Relaxed structures: Na2SnF6

One point defect at a time was put into Na2SnF6: F vacancy; Sn-on-Na antisite. The perfect cell has 27 atoms. Its lattice was held, and the atoms relaxed.

Na2SnF6 (P-31m), relaxed in r2SCAN+D3(BJ):
{"group": "P-31m", "cell": {"a": 5.398, "c": 4.728}, "sites": [["F", "6k", 0, 0.3003, 0.2611], ["Na", "2c", "1/3", "2/3", 0], ["Sn", "1b", 0, 0, 0.5]]}

A neutral F vacancy in Na2SnF6 (P-31m), 27-atom cell, spin-polarized, relaxed in r2SCAN:
26
Lattice="5.4301 0 4.7409 -2.7151 4.7026 4.7409 -2.7151 -4.7026 4.7409" pbc="T T T"
Sn 0.042 0 2.277
F 0.891 -1.417 3.486
F -1.541 0 3.496
F 3.792 0 3.503
F 0.891 1.417 3.486
F -1.904 -3.341 3.583
F -1.904 3.341 3.583
Na 2.713 -1.564 4.759
Na 2.713 1.564 4.759
F -0.814 -1.416 5.977
F 1.616 0 5.995
F -0.814 1.416 5.977
Sn -0.013 0 7.106
F -1.645 0 8.238
F 0.789 -1.395 8.254
F 0.789 1.395 8.254
Na -2.658 -1.658 9.384
Na -2.658 1.658 9.384
Na 2.71 -1.543 9.46
Na 2.71 1.543 9.46
F 1.815 -3.192 10.744
F -0.846 -1.394 10.748
F 1.611 0 10.745
F -0.846 1.394 10.748
F 1.815 3.192 10.744
Sn -0.005 0 11.874

A neutral F vacancy in Na2SnF6 (P-31m), 27-atom cell, spin-polarized, relaxed in PBEsol:
26
Lattice="5.4974 0 4.7472 -2.7487 4.7609 4.7472 -2.7487 -4.7609 4.7472" pbc="T T T"
Sn 0.01 0 2.302
F 0.912 -1.431 3.483
F -1.578 0 3.521
F 3.839 0 3.503
F 0.912 1.431 3.483
F -1.934 -3.395 3.597
F -1.934 3.395 3.597
Na 2.75 -1.584 4.764
Na 2.75 1.584 4.764
F -0.809 -1.424 5.978
F 1.633 0 6.002
F -0.809 1.424 5.978
Sn -0.006 0 7.112
F -1.653 0 8.241
F 0.796 -1.402 8.266
F 0.796 1.402 8.266
Na -2.684 -1.685 9.374
Na -2.684 1.685 9.374
Na 2.738 -1.566 9.486
Na 2.738 1.566 9.486
F 1.842 -3.234 10.752
F -0.853 -1.403 10.765
F 1.617 0 10.769
F -0.853 1.403 10.765
F 1.842 3.234 10.752
Sn -0.011 0 11.894

A neutral F vacancy in Na2SnF6 (P-31m), 27-atom cell, spin-polarized, relaxed in r2SCAN+D3(BJ):
26
Lattice="5.3984 0 4.7276 -2.6992 4.6752 4.7276 -2.6992 -4.6752 4.7276" pbc="T T T"
Sn 0.05 0 2.263
F 0.891 -1.415 3.474
F -1.531 0 3.482
F 3.763 0 3.496
F 0.891 1.415 3.474
F -1.889 -3.315 3.575
F -1.889 3.315 3.575
Na 2.697 -1.555 4.747
Na 2.697 1.555 4.747
F -0.816 -1.415 5.96
F 1.612 0 5.978
F -0.816 1.415 5.96
Sn -0.015 0 7.087
F 0.787 -1.394 8.232
F -1.645 0 8.218
F 0.787 1.394 8.232
Na -2.646 -1.645 9.366
Na 2.697 -1.531 9.428
Na 2.697 1.531 9.428
Na -2.646 1.645 9.366
F 1.804 -3.164 10.714
F -0.847 -1.393 10.719
F 1.61 0 10.713
F -0.847 1.393 10.719
F 1.804 3.164 10.714
Sn -0.004 0 11.841

A neutral Sn-on-Na antisite in Na2SnF6 (P-31m), 27-atom cell, relaxed in r2SCAN:
{"group": "R3", "cell": {"a": 9.405, "c": 14.223}, "sites": [["F", "9b", 0.0542, 0.5309, 0.2436], ["F", "9b", 0.0905, 0.5642, 0.915], ["F", "9b", 0.0964, 0.5489, 0.5776], ["F", "9b", 0.1943, 0.7467, 0.0903], ["F", "9b", 0.2062, 0.748, 0.41], ["F", "9b", 0.215, 0.7698, 0.752], ["Na", "3a", 0, 0, 0.3245], ["Na", "3a", 0, 0, 0.99], ["Na", "9b", 0.0166, 0.3429, 0.0111], ["Sn", "3a", 0, 0, 0.6304], ["Sn", "9b", 0.0028, 0.6537, 0.4967]]}

A neutral Sn-on-Na antisite in Na2SnF6 (P-31m), 27-atom cell, relaxed in PBEsol:
{"group": "R3", "cell": {"a": 9.522, "c": 14.242}, "sites": [["F", "9b", 0.0626, 0.5356, 0.9103], ["F", "9b", 0.0912, 0.5642, 0.5824], ["F", "9b", 0.0964, 0.5524, 0.2452], ["F", "9b", 0.1952, 0.7489, 0.7574], ["F", "9b", 0.2048, 0.7507, 0.0789], ["F", "9b", 0.2109, 0.7678, 0.4186], ["Na", "3a", 0, 0, 0.6576], ["Na", "3a", 0, 0, 0.9922], ["Na", "9b", 0.0157, 0.3409, 0.6778], ["Sn", "3a", 0, 0, 0.3034], ["Sn", "9b", 0.0012, 0.6555, 0.1646]]}

A neutral Sn-on-Na antisite in Na2SnF6 (P-31m), 27-atom cell, relaxed in r2SCAN+D3(BJ):
{"group": "R3", "cell": {"a": 9.35, "c": 14.183}, "sites": [["F", "9b", 0.0525, 0.5291, 0.2439], ["F", "9b", 0.0899, 0.5631, 0.9149], ["F", "9b", 0.096, 0.5474, 0.5779], ["F", "9b", 0.1949, 0.7456, 0.0904], ["F", "9b", 0.207, 0.1263, 0.7429], ["F", "9b", 0.2168, 0.7701, 0.7522], ["Na", "3a", 0, 0, 0.3235], ["Na", "3a", 0, 0, 0.9896], ["Na", "9b", 0.0169, 0.3438, 0.0121], ["Sn", "3a", 0, 0, 0.6282], ["Sn", "9b", 0.0031, 0.6533, 0.4965]]}
